Relaxed structures: amorphous Si64B36 oxynitride with 50% N

A learned potential made each cell by melting and quenching, and DFT then relaxed it at 0 K.

A cell of the glass, with its volume free (B15N31O30Si27), relaxed in r2SCAN+rVV10:
103
Lattice="10.6216 0 0 0 10.6216 0 0 0 10.6216" pbc="T T T"
Si 5.525 3.552 0.016
N 6.054 5.205 0.34
O 0.124 6.8 0.542
O 3.813 7.951 0.629
O 1.821 1.881 0.671
N 6.712 2.518 0.742
O 4.042 3.417 0.745
Si 9.354 7.658 0.651
O 9.369 4.251 0.768
N 9.343 1.642 0.956
N 1.191 4.192 1.138
Si 10.39 3.106 1.411
Si 2.559 3.191 1.358
O 0.429 10.234 1.517
Si 0.82 5.784 1.588
B 5.772 5.855 1.629
Si 6.349 1.645 2.091
O 4.493 5.96 2.091
Si 3.542 7.295 2.107
N 6.749 0.105 2.243
Si 10.073 0.73 2.243
O 9.114 8.264 2.169
O 6.797 6.379 2.375
N 1.996 6.659 2.517
N 0.171 2.193 2.864
O 10.399 5.738 2.878
N 2.624 2.879 3.043
N 5.513 2.646 3.082
O 4.07 8.413 3.175
B 9.782 8.912 3.195
Si 7.321 10.114 3.647
N 9.286 10.319 3.573
B 1.403 2.377 3.658
Si 0.738 6.695 3.8
Si 4.074 2.814 3.938
Si 6.958 6.943 3.904
B 6.037 3.658 3.979
N 0.195 8.344 3.967
O 7.369 3.838 4.07
N 7.013 8.595 4.246
O 2.225 9.941 4.282
O 8.301 6.234 4.536
B 1.428 8.835 4.531
N 4.871 4.182 4.68
Si 3.579 8.928 4.652
O 3.933 1.443 4.794
O 7.397 0.46 5.018
N 5.695 6.794 5.045
N 1.378 2.122 5.094
N 9.823 4.072 5.118
Si 8.266 4.716 5.109
N 2.322 7.85 5.133
Si 8.935 0.152 5.417
N 0.863 6.002 5.384
B 6.051 8.273 5.485
Si 4.777 5.551 5.737
N 4.838 9.19 5.723
B 2.13 6.598 5.776
Si 2.799 1.593 5.927
Si 10.585 2.727 5.872
B 0.214 4.854 5.87
O 9.649 1.418 6.11
N 3.198 5.907 6.406
O 7.514 4.686 6.548
N 9.135 9.43 6.485
O 2.691 0.264 6.838
O 3.459 2.78 6.843
N 0.562 3.962 6.993
N 6.751 8.51 6.954
B 10.392 9.102 7.003
B 8.169 8.44 7.07
Si 5.399 9.464 7.349
N 5.269 5.244 7.378
O 0.878 8.838 7.433
B 6.657 5.08 7.586
O 8.916 7.427 7.691
N 5.332 0.542 7.839
Si 3.704 5.634 8.016
Si 3.622 0.209 8.21
Si 3.843 2.883 8.414
B 0.242 4.073 8.369
N 4.054 9.227 8.62
B 6.067 1.402 8.744
N 7.28 5.473 8.785
Si 8.783 6.267 8.819
O 3.231 4.311 8.872
N 9.983 5.039 9.023
O 3.197 6.773 9.039
N 3.007 1.519 9.079
N 5.436 2.735 9.076
O 0.642 3.005 9.192
O 7.27 0.961 9.33
O 8.609 3.097 9.483
O 0.499 0.437 9.563
Si 1.462 1.719 9.707
Si 3.23 8.229 9.744
B 9.305 4.146 10.003
O 1.813 8.93 10.15
B 7.065 5.849 10.153
O 9.732 8.952 10.327
Si 8.039 1.909 10.442
N 8.186 6.79 10.421
Si 0.497 9.759 10.537

A cell of the glass, with its volume free (B14N28O29Si25), relaxed in r2SCAN+rVV10:
96
Lattice="10.9496 0 0 0 10.9496 0 0 0 10.9496" pbc="T T T"
Si 9.163 1.233 0.003
Si 4.867 4.331 0.017
N 10.682 2.046 0.346
O 9.525 6.517 0.314
Si 0.089 3.724 0.45
O 2.213 6.865 0.394
B 3.001 10.577 0.478
N 2.382 1.03 0.627
N 0.022 10.283 0.562
O 6.108 3.711 0.851
Si 0.767 0.814 1.032
Si 2.908 2.643 0.994
N 1.723 3.964 1.028
O 4.089 5.268 1.076
N 8.663 0.309 1.399
Si 2.524 5.59 1.362
O 5.675 1.121 1.516
B 9.671 5.872 1.505
O 3.853 10.173 1.452
B 7.594 10.419 1.509
N 9.934 4.45 1.577
N 6.597 9.609 1.704
Si 5.578 2.655 1.958
Si 10.085 10.443 2.073
Si 5.275 10.551 2.064
N 3.911 2.826 2.454
N 0.384 0.532 2.721
N 9.567 6.635 2.704
B 9.57 3.777 2.785
B 9.511 7.993 2.787
O 2.299 6.041 2.926
O 9.265 2.433 2.979
N 9.552 9.244 3.056
O 6.512 3.032 3.215
O 4.988 10.55 3.693
Si 3.397 2.969 4.062
N 9.56 4.351 4.116
Si 0.942 0.89 4.294
O 2.069 2.09 4.267
Si 9.808 5.995 4.302
O 6.944 0.636 4.406
B 6.152 10.457 4.441
Si 2.11 5.771 4.549
Si 6.553 2.195 4.562
Si 9.332 2.73 4.63
O 3.017 4.401 4.716
N 0.435 6.097 4.887
O 1.841 10.614 4.949
O 4.848 2.416 5.045
N 8.828 7.059 5.221
N 6.414 9.321 5.233
N 10.47 1.548 5.254
N 7.823 2.79 5.514
B 5.281 8.509 5.719
O 5.901 7.221 5.819
Si 7.384 7.939 5.752
B 0.862 7.007 5.932
N 2.304 6.786 5.985
Si 2.879 10.247 6.201
B 9.89 0.754 6.328
N 3.98 8.866 6.252
B 9.477 7.665 6.382
O 10.198 10.391 6.423
O 3.735 0.643 6.553
N 10.88 7.879 6.614
Si 4.673 1.906 6.743
O 6.208 1.412 7.021
Si 7.675 2.147 7.091
O 8.977 1.226 7.246
Si 3.303 7.477 7.21
N 8.343 8.154 7.196
Si 0.124 9.434 7.363
N 1.757 10.008 7.442
N 4.195 3.213 7.585
O 4.53 6.547 7.696
O 7.631 3.243 8.263
B 8.151 7.217 8.269
B 4.708 4.049 8.427
O 9.295 6.511 8.666
N 2.499 7.789 8.707
O 6.953 6.899 8.789
Si 1.818 9.319 9.022
Si 5.39 6.614 9.103
N 0.078 9.394 9.102
N 5.225 4.856 9.407
B 7.944 3.349 9.594
O 9.399 0.085 9.806
Si 9.45 5.559 9.945
O 10.762 4.573 10.005
O 8.17 4.582 10.096
B 10.431 10.173 10.127
Si 3.217 7.808 10.337
O 8.049 2.235 10.377
N 4.811 7.47 10.359
N 2.688 9.579 10.453
O 3.937 2.995 10.736

A cell of the glass, with its volume free (B15N29O29Si25), relaxed in r2SCAN+rVV10:
98
Lattice="10.6237 0 0 0 10.6237 0 0 0 10.6237" pbc="T T T"
O 3.563 6.069 0.041
N 1.487 1.848 0.164
N 6.114 10.181 0.206
O 9.417 5.04 0.433
Si 0.539 7.851 0.436
Si 2.016 0.185 0.551
B 4.705 10.101 0.595
Si 8.402 8.593 0.743
B 7.393 2.044 0.857
Si 1.964 3.46 0.928
O 7.609 3.321 1.117
N 5.832 7.235 1.123
O 5.716 4.876 1.197
B 2.995 6.476 1.198
O 1.845 7.268 1.172
O 3.531 3.351 1.444
N 9.767 7.924 1.499
B 6.811 10.466 1.498
B 6.442 5.97 1.591
Si 8.623 4.372 1.725
B 5.797 8.48 1.742
N 4.617 9.354 1.872
N 7.171 1.115 1.974
O 1.214 4.227 2.124
Si 4.454 4.504 2.132
N 7.212 9.156 2.074
O 2.133 10.331 2.091
N 7.728 5.807 2.177
N 3.592 5.976 2.409
Si 8.945 6.914 2.695
N 9.563 3.72 2.941
Si 3.265 9.532 2.961
O 5.157 4.013 3.498
B 7.729 9.185 3.536
Si 0.358 4.678 3.619
N 10.008 6.166 3.739
O 2.809 8.146 3.665
Si 7.156 1.295 3.769
Si 3.014 6.556 3.912
N 8.289 7.965 3.917
O 3.557 10.523 4.147
B 9.378 3.151 4.244
O 7.596 10.368 4.172
N 5.565 1.713 4.269
N 1.723 5.524 4.363
B 5.239 3.104 4.514
N 8.204 2.369 4.654
Si 9.461 7.227 4.968
N 10.548 3.598 5.052
Si 4.537 0.614 5.193
O 10.516 8.425 5.215
B 2.611 5.102 5.381
N 3.779 6.01 5.384
N 4.863 3.546 5.855
O 3.392 1.612 5.954
B 7.77 2.666 6.035
B 3.539 2.963 6.086
N 5.422 10.207 6.101
N 2.446 3.919 6.193
O 0.783 10.323 6.236
O 8.84 6.53 6.282
B 0.457 8.975 6.302
O 8.08 3.928 6.509
Si 4.807 5.155 6.457
Si 0.764 3.77 6.558
O 7.132 1.772 6.827
N 6.273 5.881 7.039
Si 7.907 5.432 7.067
Si 6.303 0.395 7.19
O 0.404 5.247 7.359
O 0.611 8.175 7.405
Si 1.049 0.688 7.487
N 0.896 2.412 7.72
Si 0.725 6.7 8.126
O 2.421 0.145 8.195
N 4.344 5.181 8.178
O 7.414 10.258 8.165
B 5.505 6.019 8.288
O 10.356 0.281 8.437
O 5.3 0.745 8.499
O 2.271 6.643 8.512
O 8.451 5.429 8.604
Si 3.762 0.778 8.935
O 3.385 2.347 8.881
Si 1.815 2.698 9.202
Si 3.043 5.438 9.274
O 5.699 6.902 9.299
N 10.521 7.006 9.642
Si 7.243 0.122 9.685
Si 10.198 10.144 9.78
N 1.937 4.228 9.923
Si 9.042 6.154 9.91
O 7.46 1.669 10.151
N 7.847 7.353 10.34
B 6.418 7.189 10.373
N 8.697 9.988 10.424
N 3.614 0.037 10.494
N 0.881 9.546 10.588

A cell of the glass, with its volume free (B14N30O30Si27), relaxed in r2SCAN+rVV10:
101
Lattice="10.6374 0 0 0 10.6374 0 0 0 10.6374" pbc="T T T"
Si 9.102 4.298 0.033
B 7.021 8.137 0.099
N 7.85 3.023 0.235
B 0.926 3.397 0.187
O 9.54 0.187 0.299
N 1.65 9.707 0.299
Si 6.14 3.307 0.429
N 6.055 5.068 0.471
Si 8.342 1.31 0.617
N 2.177 3.697 0.563
N 4.311 9.389 0.882
N 9.351 5.747 1.109
O 6.887 8.937 1.203
Si 2.783 9.855 1.572
N 3.77 4.859 1.682
O 5.602 2.63 1.821
B 2.675 3.977 1.965
Si 5.287 5.569 1.974
Si 5.444 8.85 1.999
N 3.06 0.745 2.152
O 8.445 1.109 2.231
B 8.863 5.901 2.433
N 5.403 7.209 2.499
O 0.367 1.115 2.694
Si 1.895 1.619 2.741
O 9.57 9.275 2.708
N 2.402 8.722 2.781
Si 9.629 0.272 2.996
B 5.899 2.373 3.118
N 2.219 3.241 3.13
N 8.294 7.104 3.078
N 6.344 5.096 3.238
N 8.743 4.646 3.299
B 7.4 4.148 3.406
O 5.401 9.68 3.398
O 0.505 4.939 3.526
B 8.923 8.346 3.53
O 7.097 2.843 3.605
Si 6.678 6.739 3.596
B 2.973 8.12 3.745
O 5.071 1.643 3.928
B 9.986 4.382 3.871
Si 5.521 0.211 4.511
Si 1.487 3.895 4.58
N 9.455 0.425 4.668
O 7.092 0.323 4.768
O 3.527 7.517 4.75
O 10.385 3.454 4.969
N 8.814 8.61 4.95
B 8.18 1.04 5.081
N 6.331 7.203 5.213
B 9.393 9.841 5.446
O 1.875 5.179 5.5
O 2.016 2.598 5.616
Si 4.691 7.101 5.802
N 8.235 2.137 5.956
O 6.409 3.892 5.974
O 4.862 10.442 5.951
Si 7.686 7.916 6.07
B 7.601 3.37 6.319
Si 9.684 2.905 6.414
N 4.25 5.598 6.403
O 9.685 9.916 6.76
Si 2.608 5.224 6.934
O 6.978 9.124 6.911
N 8.643 4.135 7.011
Si 5.444 4.614 7.056
O 8.396 6.876 7.09
O 4.549 8.113 7.068
Si 1.789 2.417 7.241
Si 5.405 9.479 7.173
N 0.077 1.914 7.342
O 4.426 3.451 7.469
O 1.915 3.973 7.778
Si 9.819 0.456 7.869
Si 8.204 5.494 7.944
O 2.195 6.476 7.906
O 2.948 1.617 8.145
O 5.916 1.653 8.262
N 6.465 5.322 8.267
O 8.261 0.566 8.455
Si 4.432 2.292 8.568
N 5.359 9.928 8.828
O 0.221 10.446 8.882
Si 6.698 0.457 9.04
B 2.994 6.698 8.988
N 9.115 5.501 9.369
N 3.914 5.642 9.473
N 2.956 7.989 9.641
Si 5.648 5.95 9.669
Si 4.534 8.777 9.963
N 4.684 3.027 10.098
N 5.824 7.594 10.063
N 0.213 8.008 10.184
B 1.691 8.413 10.237
O 8.273 7.922 10.261
Si 9.53 6.887 10.382
Si 0.057 9.819 10.365
O 6.947 0.675 10.627
N 10.332 3.146 10.568
Si 3.665 4.364 10.606

A cell of the glass, with its volume free (B15N29O29Si25), relaxed in r2SCAN+rVV10:
98
Lattice="10.494 0 0 0 10.494 0 0 0 10.494" pbc="T T T"
N 6.569 0.553 0.012
N 4.276 5.136 0.182
O 8.814 5.091 0.211
Si 8.109 0.998 0.638
Si 1.025 8.006 0.603
N 2.229 6.779 0.748
O 10.455 3.205 0.843
N 8.936 9.969 0.784
Si 8.731 6.591 0.9
O 2.442 0.901 1.283
O 4.732 1.962 1.444
N 10.087 7.486 1.381
B 1.315 0.28 1.719
Si 4.795 5.539 1.749
O 5.137 7.179 1.733
N 1.038 9.403 1.65
O 4.408 9.825 1.847
Si 9.852 9.104 2.022
Si 3.804 0.833 2.141
N 8.311 1.921 2.17
Si 9.999 2.386 2.168
O 6.096 4.669 2.188
O 7.974 6.403 2.342
O 0.378 1.063 2.374
Si 2.148 6.297 2.411
Si 5.221 8.594 2.507
O 0.813 5.358 2.581
N 3.456 5.267 2.815
O 6.728 9.153 2.768
Si 7.192 5.322 3.251
B 7.91 9.149 3.279
O 10.386 3.382 3.464
B 0.86 4.389 3.5
O 2.234 7.481 3.548
N 9.174 9.224 3.559
Si 7.658 2.449 3.712
N 3.592 1.279 3.783
N 8.074 4.111 4.036
B 3.208 4.498 4.026
O 4.686 8.439 3.999
O 6.147 2.008 4.072
O 6.174 6.165 4.245
N 1.854 4.3 4.526
Si 4.683 2.336 4.701
Si 3.327 7.964 4.683
B 9.338 3.505 4.836
N 4.385 4.034 4.757
N 8.834 2.099 4.928
Si 2.949 0.653 5.256
Si 5.102 5.523 5.299
N 2.766 9.423 5.455
O 1.489 1.27 5.71
N 3.825 6.665 5.777
B 8.742 1.142 5.928
B 1.26 4.099 5.866
O 7.602 0.339 5.997
N 10.267 4.011 5.959
N 4.125 1.55 6.175
O 5.993 5.139 6.555
B 2.126 9.047 6.662
B 6.672 0.652 6.932
N 9.641 0.9 7.064
N 2.039 4.105 7.082
B 3.143 6.78 7.088
O 2.182 7.764 7.127
Si 0.854 1.008 7.178
B 9.578 4.296 7.248
O 8.409 4.967 7.158
O 6.365 1.961 7.289
Si 7.094 5.778 7.513
O 7.256 7.405 7.594
N 1.419 9.929 7.556
O 6.09 10.112 7.603
Si 4.736 2.048 7.716
B 3.308 4.533 7.711
B 9.075 0.033 8.003
N 4.367 3.699 8.178
N 3.287 5.944 8.257
O 1.371 1.928 8.42
Si 1.234 3.562 8.517
N 10.072 3.921 8.568
B 1.081 9.143 8.624
N 8.604 9.724 8.863
N 4.55 1.054 9.146
N 6.4 5.733 9.092
Si 6.74 7.446 9.191
Si 5.733 10.214 9.197
Si 5.309 4.506 9.479
N 0.796 8.286 9.504
O 5.583 8.597 9.487
O 1.895 4.342 9.786
Si 2.825 5.705 9.977
O 8.584 2.215 10.068
O 6.076 3.219 10.097
B 8.572 9.104 10.145
Si 9.385 3.656 10.153
N 8.008 7.735 10.299
Si 5.408 1.802 10.476

A cell of the glass, with its volume free (B14N30O30Si27), relaxed in r2SCAN+rVV10:
101
Lattice="10.6176 0 0 0 10.6176 0 0 0 10.6176" pbc="T T T"
B 8.257 0.244 0.032
B 2.256 3.168 0.028
N 10.45 8.812 0.02
O 6.892 0.07 0.096
Si 1.287 7.925 0.235
Si 3.437 1.323 0.673
O 1.042 6.43 0.754
N 9.64 4.623 0.917
B 3.362 9.381 0.863
O 4.689 9.231 1.095
N 9.114 0.1 1.242
N 2.184 2.377 1.191
Si 5.823 10.395 1.316
O 8.264 8.138 1.365
N 2.306 8.621 1.445
N 4.943 1.318 1.482
Si 6.157 2.686 1.544
Si 9.603 9.071 1.461
B 9.643 4.009 2.154
O 6.242 6.823 2.336
Si 9.094 1.339 2.429
N 7.384 1.8 2.373
N 10.216 2.597 2.368
O 6.044 4.078 2.384
Si 1.229 2.267 2.596
Si 7.21 8.097 2.594
N 6.582 9.722 2.697
N 10.5 8.528 2.848
O 1.369 0.671 2.957
O 4.077 5.461 3.025
Si 1.606 8.387 2.988
Si 5.714 5.495 3.149
O 9.095 4.49 3.358
O 1.798 6.829 3.362
Si 7.173 0.495 3.566
O 2.015 3.15 3.722
N 8.857 0.488 3.95
O 8.083 7.894 3.952
Si 3.077 6.206 4.058
Si 9.682 7.851 4.265
N 2.373 9.253 4.298
Si 1.929 0.291 4.462
O 3.341 1.055 4.562
N 6.072 0.673 4.812
N 6.095 5.848 4.805
O 10.06 6.342 4.793
Si 9.557 4.764 4.892
N 4 7.377 4.877
B 3.602 8.735 4.915
Si 2.789 3.615 5.082
O 2.548 5.19 5.177
Si 4.709 1.534 5.288
Si 9.731 0.089 5.375
N 4.457 3.23 5.413
N 0.674 0.903 5.516
O 10.605 3.643 5.492
B 5.172 6.757 5.484
N 10.057 9.002 5.491
O 4.517 9.575 5.531
B 5.802 10.035 5.544
N 8.263 4.667 6.02
Si 7.069 6.012 6.312
Si 0.674 2.435 6.412
O 6.704 9.511 6.398
O 8.854 0.63 6.645
N 2.277 2.978 6.653
O 5.643 6.873 6.771
O 8.201 7.134 6.757
O 1.054 7.727 6.832
B 10.501 8.45 6.752
N 4.65 1.277 7.009
Si 3.976 2.852 7.094
B 8.009 4.056 7.243
B 4.376 0.041 7.677
B 8.358 8.075 7.73
B 6.399 9.258 7.738
O 10.425 2.275 7.783
O 3.071 10.289 7.787
N 9.666 8.639 7.939
Si 8.987 1.5 8.013
N 7.876 2.832 8.049
O 7.11 4.991 7.975
O 2.503 5.659 8.077
Si 1.461 6.969 8.215
O 5.302 9.844 8.288
N 4.865 3.601 8.366
O 7.285 8.547 8.474
Si 6.558 3.632 8.814
O 0.821 10.478 8.762
B 1.559 5.006 8.868
N 0.336 5.829 8.934
Si 2.272 9.851 9.096
Si 10.077 9.712 9.213
N 2.081 8.143 9.33
N 8.92 0.408 9.358
B 4.73 3.138 9.691
O 3.524 2.515 10.032
N 1.557 4.141 10.017
N 5.997 3.203 10.424
N 3.011 10.482 10.543
Si 0.204 5.228 10.607
